Relaxed crystal structures

Ba2LaNbO6 (P21/c), relaxed in r2SCAN:
{"group": "P2_1/n", "cell": {"a": 6.162, "b": 6.097, "c": 8.618, "beta": 89.35}, "sites": [["La", "2a", 0, 0, 0], ["Nb", "2d", 0, 0, 0.5], ["Ba", "4e", 0.4934, 0.0099, 0.2481], ["O", "4e", 0.9286, 0.9933, 0.2736], ["O", "4e", 0.2625, 0.2816, 0.0389], ["O", "4e", 0.2872, 0.7434, 0.0395]]}

Ba5Nb2O9(O2) (C2/m), relaxed in r2SCAN:
{"group": "C2/m", "cell": {"a": 10.242, "b": 5.966, "c": 9.836, "beta": 110.36}, "sites": [["Ba", "2a", 0, 0, 0], ["Ba", "4i", 0.4116, 0, 0.2307], ["Ba", "4i", 0.1525, 0, 0.4542], ["Nb", "4i", 0.7163, 0, 0.1441], ["O", "2b", 0, 0.5, 0], ["O", "4e", 0.25, 0.25, 0], ["O", "4i", 0.9099, 0, 0.2501], ["O", "8j", 0.6757, 0.2326, 0.2562], ["O", "4h", 0, 0.3745, 0.5]]}

Ba5Nb2O9(O2) (C2), relaxed in r2SCAN:
{"group": "C2", "cell": {"a": 10.32, "b": 5.942, "c": 9.87, "beta": 110.79}, "sites": [["Ba", "2a", 0, 0, 0], ["Ba", "4c", 0.0915, 0.5006, 0.7693], ["Ba", "4c", 0.1544, 0.9951, 0.453], ["Nb", "4c", 0.2125, 0.5006, 0.1448], ["O", "2a", 0, 0.5095, 0], ["O", "4c", 0.0719, 0.5402, 0.4989], ["O", "4c", 0.0946, 0.0107, 0.7377], ["O", "4c", 0.1676, 0.2798, 0.2565], ["O", "4c", 0.1705, 0.7522, 0.2435], ["O", "4c", 0.248, 0.2622, 0.0058]]}

Ba3Nb2O8 (C2), relaxed in r2SCAN:
{"group": "C2", "cell": {"a": 10.505, "b": 6.058, "c": 7.932, "beta": 116.2}, "sites": [["Ba", "2a", 0, 0, 0], ["Ba", "4c", 0.8005, 0.0218, 0.4019], ["Nb", "4c", 0.4057, 0.0198, 0.2168], ["O", "4c", 0.2683, 0.0178, 0.3036], ["O", "4c", 0.5204, 0.2649, 0.3107], ["O", "4c", 0.5154, 0.7665, 0.2968], ["O", "4c", 0.3208, 0.0469, 0.9595]]}

Ba3Nb2O8 (C2/m), relaxed in r2SCAN:
{"group": "C2/m", "cell": {"a": 10.239, "b": 5.829, "c": 7.976, "beta": 117.87}, "sites": [["Ba", "2a", 0, 0, 0], ["Ba", "4i", 0.7926, 0, 0.3893], ["Nb", "4i", 0.384, 0, 0.1939], ["O", "4i", 0.2931, 0, 0.3408], ["O", "8j", 0.5308, 0.2298, 0.2861], ["O", "4e", 0.25, 0.25, 0]]}

LaEu2NbO6 (P21/c), relaxed in r2SCAN:
{"group": "P2_1/n", "cell": {"a": 5.822, "b": 6.062, "c": 8.375, "beta": 89.54}, "sites": [["La", "2a", 0, 0, 0], ["Nb", "2d", 0, 0, 0.5], ["Eu", "4e", 0.4819, 0.0549, 0.2523], ["O", "4e", 0.8845, 0.9514, 0.2757], ["O", "4e", 0.2214, 0.3199, 0.0551], ["O", "4e", 0.3276, 0.7751, 0.0689]]}

Ba2CeNbO6 (C2/m), relaxed in r2SCAN:
{"group": "I2/m", "cell": {"a": 6.13, "b": 6.067, "c": 8.569, "beta": 89.51}, "sites": [["Ce", "2a", 0, 0, 0], ["Nb", "2c", 0, 0, 0.5], ["Ba", "4i", 0.4947, 0, 0.2485], ["O", "4i", 0.9349, 0, 0.2713], ["O", "8j", 0.2723, 0.2676, 0.0354]]}
